Relaxed point defects in Al13Pd7 (P3m1)

Each is one defect in a periodic cell, named by the atoms that it adds and removes. Nearby atoms may have rearranged, and its site needn't be the most stable one. Unless it was free, the lattice is the bulk crystal's, which may come from another functional.

One interstitial He atom (Al13HePd7), relaxed in r2SCAN with the lattice free:
21
Lattice="-0.0118 0.0068 -5.1366 -4.2755 -7.4053 0 -0.0207 14.8226 -5.1562" pbc="T T T"
Al -4.259 7.455 -10.159
Al -4.225 5.177 -8.189
Al -2.27 8.565 -8.189
He -2.059 11.121 -7.632
Al -4.183 2.474 -6.828
Al -2.096 6.206 -6.708
Pd -4.252 -2.423 -5.758
Pd -2.184 1.32 -5.656
Pd -4.252 4.868 -5.657
Pd -2.015 8.743 -5.657
Al -2.206 -3.604 -5.043
Al -4.242 -0.053 -4.997
Al -2.024 3.789 -4.997
Al -4.257 2.517 -4.228
Pd -4.251 -4.916 -4.096
Pd -2.092 -1.177 -4.096
Pd -2.119 6.219 -4.113
Al -4.28 -2.407 -3.115
Al -1.988 1.207 -3.063
Al -4.277 -4.906 -1.57
Al -2.114 -1.16 -1.57
